Relaxed structures from a DFT study of these cases:
- Re (P63/mmc)
- pseudomorphic Re on Mg(0001)

They can include metastable forms and reference structures, such as a clean host or a free molecule. Learned potentials proposed many of the starting structures, and made any amorphous part.

Whole layers (Mg8Re, net moment 1.9 μB), relaxed in r2SCAN+rVV10 with the first 2 atoms held:
9
Lattice="3.1768 0 0 1.5884 2.7512 0 0 0 40" pbc="T T F"
Mg 0 0 2
Mg 3.177 1.834 4.57
Mg 0 0 7.13
Mg 3.177 1.834 9.685
Mg 0 0 12.24
Mg 3.177 1.834 14.792
Mg 0 0 17.359
Mg 3.177 1.834 19.998
Re 0 0 22.059

Whole layers (Mg8Re, net moment 1.9 μB), relaxed in r2SCAN+rVV10 with the first 2 atoms held:
9
Lattice="3.1768 0 0 1.5884 2.7512 0 0 0 40" pbc="T T F"
Mg 0 0 2
Mg 3.177 1.834 4.57
Mg 3.177 0.001 7.13
Mg 3.177 1.836 9.685
Mg 3.177 0.002 12.241
Mg 3.177 1.837 14.793
Mg 3.177 0.004 17.356
Mg 3.177 1.841 20.037
Re 1.588 0.924 22.108

Whole layers (Mg8Re), relaxed in PBEsol with the first 2 atoms held:
9
Lattice="3.1762 0 0 1.5881 2.7507 0 0 0 39.9924" pbc="T T F"
Mg 0 0 2
Mg 3.176 1.834 4.569
Mg 0 0 7.135
Mg 3.176 1.834 9.696
Mg 0 0 12.26
Mg 3.176 1.834 14.816
Mg 0 0 17.392
Mg 3.176 1.834 20.047
Re 0 0 22.113

Whole layers (Mg8Re), relaxed in rev-vdW-DF2 with the first 2 atoms held:
9
Lattice="3.1893 0 0 1.5946 2.762 0 0 0 40.1572" pbc="T T F"
Mg 0 0 2.008
Mg 3.189 1.841 4.588
Mg 0 0 7.167
Mg 3.189 1.841 9.739
Mg 0 0 12.315
Mg 3.189 1.841 14.88
Mg 0 0 17.468
Mg 3.189 1.841 20.126
Re 0 0 22.199

Whole layers (Mg8Re), relaxed in RPBE with the first 2 atoms held:
9
Lattice="3.2301 0 0 1.6151 2.7973 0 0 0 40.6712" pbc="T T F"
Mg 0 0 2.034
Mg 3.23 1.865 4.647
Mg 0 0 7.258
Mg 3.23 1.865 9.864
Mg 0 0 12.472
Mg 3.23 1.865 15.072
Mg 0 0 17.692
Mg 3.23 1.865 20.396
Re 0 0 22.491

Whole layers (Mg8Re2), relaxed in r2SCAN+rVV10 with the first 2 atoms held:
10
Lattice="3.1768 0 0 1.5884 2.7512 0 0 0 40" pbc="T T F"
Mg 0 0 2
Mg 3.177 1.834 4.57
Mg 3.177 0.001 7.128
Mg 3.177 1.836 9.681
Mg 3.177 0.003 12.235
Mg 3.177 1.837 14.784
Mg 3.177 0.001 17.342
Mg 3.177 1.83 19.919
Re 1.588 2.744 22.216
Re 1.588 0.91 23.84

Whole layers (Mg8Re2), relaxed in r2SCAN+rVV10 with the first 2 atoms held:
10
Lattice="3.1768 0 0 1.5884 2.7512 0 0 0 40" pbc="T T F"
Mg 0 0 2
Mg 3.177 1.834 4.57
Mg 0 0 7.129
Mg 3.177 1.834 9.681
Mg 0 0 12.235
Mg 3.177 1.834 14.784
Mg 0 0 17.339
Mg 3.177 1.834 19.918
Re 0 0 22.222
Re 3.177 1.834 23.842

Whole layers (Mg8Re2), relaxed in PBEsol with the first 2 atoms held:
10
Lattice="3.1762 0 0 1.5881 2.7507 0 0 0 39.9924" pbc="T T F"
Mg 0 0 2
Mg 3.176 1.834 4.569
Mg 1.588 2.749 7.134
Mg 3.176 1.831 9.691
Mg 1.588 2.747 12.25
Mg 3.176 1.829 14.801
Mg 1.588 2.746 17.36
Mg 3.176 1.828 19.938
Re 1.588 2.745 22.221
Re 1.588 0.911 23.851

Whole layers (Mg8Re2), relaxed in rev-vdW-DF2 with the first 2 atoms held:
10
Lattice="3.1893 0 0 1.5946 2.762 0 0 0 40.1572" pbc="T T F"
Mg 0 0 2.008
Mg 3.189 1.841 4.588
Mg 3.189 0.006 7.163
Mg 3.189 1.853 9.729
Mg 3.189 0.017 12.298
Mg 3.189 1.863 14.857
Mg 3.189 0.026 17.426
Mg 3.189 1.869 20.009
Re 3.189 0.029 22.298
Re 1.595 0.949 23.94

Whole layers (Mg8Re2), relaxed in RPBE with the first 2 atoms held:
10
Lattice="3.2301 0 0 1.6151 2.7973 0 0 0 40.6712" pbc="T T F"
Mg 0 0 2.034
Mg 3.23 1.865 4.647
Mg 3.23 0.003 7.256
Mg 3.23 1.87 9.856
Mg 3.229 0.008 12.459
Mg 3.229 1.875 15.053
Mg 3.229 0.012 17.656
Mg 3.229 1.879 20.277
Re 3.229 0.014 22.624
Re 1.614 0.947 24.229

Whole layers (Mg8Re3), relaxed in r2SCAN+rVV10 with the first 2 atoms held:
11
Lattice="3.1768 0 0 1.5884 2.7512 0 0 0 40" pbc="T T F"
Mg 0 0 2
Mg 3.177 1.834 4.57
Mg 3.177 0.001 7.135
Mg 3.177 1.836 9.694
Mg 3.177 0.002 12.256
Mg 3.177 1.834 14.812
Mg 3.177 0.001 17.37
Mg 3.177 1.833 19.958
Re 1.588 2.745 22.142
Re 1.588 1.081 24.025
Re 3.177 1.828 25.778

Whole layers (Mg8Re3), relaxed in r2SCAN+rVV10 with the first 2 atoms held:
11
Lattice="3.1768 0 0 1.5884 2.7512 0 0 0 40" pbc="T T F"
Mg 0 0 2
Mg 3.177 1.834 4.57
Mg 0 0 7.132
Mg 3.177 1.835 9.686
Mg 3.177 0.001 12.244
Mg 3.177 1.836 14.796
Mg 3.177 0.002 17.354
Mg 3.177 1.837 19.969
Re 3.177 0.003 22.144
Re 1.588 0.92 24.011
Re 3.177 0.003 25.741

Whole layers (Mg8Re3), relaxed in PBEsol with the first 2 atoms held:
11
Lattice="3.1762 0 0 1.5881 2.7507 0 0 0 39.9924" pbc="T T F"
Mg 0 0 2
Mg 3.176 1.834 4.569
Mg 1.588 2.75 7.14
Mg 3.176 1.832 9.705
Mg 1.588 2.748 12.275
Mg 3.176 1.827 14.835
Mg 1.588 2.743 17.399
Mg 3.176 1.821 19.997
Re 1.588 2.734 22.179
Re 1.588 1.013 24.044
Re 3.176 1.828 25.781

Whole layers (Mg8Re3), relaxed in rev-vdW-DF2 with the first 2 atoms held:
11
Lattice="3.1893 0 0 1.5946 2.762 0 0 0 40.1572" pbc="T T F"
Mg 0 0 2.008
Mg 3.189 1.841 4.588
Mg 1.595 2.76 7.171
Mg 3.189 1.836 9.746
Mg 1.595 2.753 12.326
Mg 3.189 1.825 14.897
Mg 1.595 2.741 17.471
Mg 3.189 1.812 20.073
Re 1.595 2.727 22.258
Re 1.595 1.059 24.148
Re 3.189 1.804 25.909

Whole layers (Mg8Re3), relaxed in RPBE with the first 2 atoms held:
11
Lattice="3.2301 0 0 1.6151 2.7973 0 0 0 40.6712" pbc="T T F"
Mg 0 0 2.034
Mg 3.23 1.865 4.647
Mg 1.617 2.793 7.263
Mg 3.233 1.857 9.872
Mg 1.619 2.786 12.485
Mg 3.236 1.851 15.088
Mg 1.623 2.78 17.695
Mg 3.24 1.845 20.337
Re 1.626 2.778 22.559
Re 1.615 0.903 24.432
Re 3.238 1.843 26.167

Whole layers (Mg8Re3), relaxed in r2SCAN+rVV10 with the first 2 atoms held:
11
Lattice="3.1768 0 0 1.5884 2.7512 0 0 0 40" pbc="T T F"
Mg 0 0 2
Mg 3.177 1.834 4.57
Mg 3.176 0.001 7.135
Mg 3.177 1.837 9.694
Mg 3.177 0.005 12.257
Mg 3.18 1.842 14.813
Mg 3.18 0.009 17.371
Mg 3.183 1.847 19.959
Re 0.011 0.015 22.143
Re 1.451 0.846 24.026
Re 3.188 1.85 25.78

Whole layers (Mg8Re, net moment 1.6 μB), relaxed in r2SCAN+rVV10 with the first 2 atoms held:
9
Lattice="3.1768 0 0 1.5884 2.7512 0 0 0 40" pbc="T T F"
Mg 0 0 2
Mg 3.177 1.834 4.57
Mg 0 0 7.129
Mg 3.177 1.834 9.688
Mg 0 0 12.24
Mg 3.177 1.834 14.798
Mg 0 0 17.391
Re 3.177 1.834 19.516
Mg 0 0 21.57

Whole layers (Mg8Re, net moment 1.6 μB), relaxed in r2SCAN+rVV10 with the first 2 atoms held:
9
Lattice="3.1768 0 0 1.5884 2.7512 0 0 0 40" pbc="T T F"
Mg 0 0 2
Mg 3.177 1.834 4.57
Mg 0 0 7.13
Mg 3.177 1.834 9.689
Mg 3.177 0.001 12.242
Mg 3.177 1.834 14.801
Mg 0 0 17.398
Re 3.177 1.834 19.52
Mg 1.588 0.917 21.569

Whole layers (Mg8Re), relaxed in PBEsol with the first 2 atoms held:
9
Lattice="3.1762 0 0 1.5881 2.7507 0 0 0 39.9924" pbc="T T F"
Mg 0 0 2
Mg 3.176 1.834 4.569
Mg 0 0 7.132
Mg 3.176 1.834 9.692
Mg 3.176 0.001 12.249
Mg 3.176 1.834 14.81
Mg 1.588 2.75 17.418
Re 3.176 1.833 19.521
Mg 1.588 0.916 21.622

Whole layers (Mg8Re, net moment 0.2 μB), relaxed in rev-vdW-DF2 with the first 2 atoms held:
9
Lattice="3.1893 0 0 1.5946 2.762 0 0 0 40.1572" pbc="T T F"
Mg 0 0 2.008
Mg 3.189 1.841 4.588
Mg 0 0 7.163
Mg 3.189 1.841 9.732
Mg 0 0 12.299
Mg 3.189 1.841 14.87
Mg 0 0 17.478
Re 3.189 1.841 19.586
Mg 1.595 0.92 21.697

Whole layers (Mg8Re, net moment 0.8 μB), relaxed in RPBE with the first 2 atoms held:
9
Lattice="3.2301 0 0 1.6151 2.7973 0 0 0 40.6712" pbc="T T F"
Mg 0 0 2.034
Mg 3.23 1.865 4.647
Mg 0 0 7.256
Mg 3.23 1.865 9.859
Mg 0 0 12.459
Mg 3.23 1.865 15.064
Mg 0 0 17.717
Re 3.23 1.865 19.849
Mg 1.615 0.932 21.966
